Relaxed structures from a DFT study of the gas-phase ligand exchange WCl5 + SiH(CH3)3 → WHCl4 + SiCl(CH3)3

They can include metastable forms and fragments. Learned potentials proposed many of the starting structures.

The products' complex (3 C, 5 Cl, 10 H, 1 Si and 1 W atoms, doublet), relaxed in ωB97X-D3(BJ):
20
pbc="F F F"
W 1.524 2.392 0.857
Cl 0.937 0.728 -1.152
Cl 2.929 0.784 1.694
Cl 2.715 3.193 -0.89
Cl -0.518 3.392 0.545
Cl 1.954 3.735 2.606
C 0.42 -1.744 0.838
H -0.212 -2.605 1.112
H 0.59 -1.138 1.739
H 1.393 -2.125 0.495
Si -0.425 -0.782 -0.5
H 0.456 1.165 1.281
C -0.673 -1.785 -2.042
H 0.277 -2.215 -2.395
H -1.369 -2.615 -1.838
H -1.1 -1.173 -2.851
C -1.975 0.072 0.043
H -2.74 -0.689 0.271
H -2.364 0.725 -0.754
H -1.818 0.686 0.94

The reactants' complex (3 C, 5 Cl, 10 H, 1 Si and 1 W atoms, doublet), relaxed in ωB97X-D3(BJ):
20
pbc="F F F"
W 1.612 1.799 -0.932
Cl -0.215 2.129 -2.287
Cl 2.027 -0.146 -2.097
Cl 3.066 3.167 -1.879
Cl 0.622 3.186 0.606
Cl 2.883 0.944 0.781
C 0.68 -1.825 0.907
H 0.124 -2.738 1.18
H 1.23 -1.475 1.792
H 1.409 -2.083 0.125
Si -0.509 -0.539 0.305
H 0.338 0.664 -0.086
C -1.446 -1.022 -1.217
H -0.76 -1.269 -2.04
H -2.065 -1.908 -0.999
H -2.108 -0.209 -1.55
C -1.557 0.214 1.638
H -2.251 -0.535 2.053
H -2.149 1.052 1.241
H -0.929 0.594 2.458
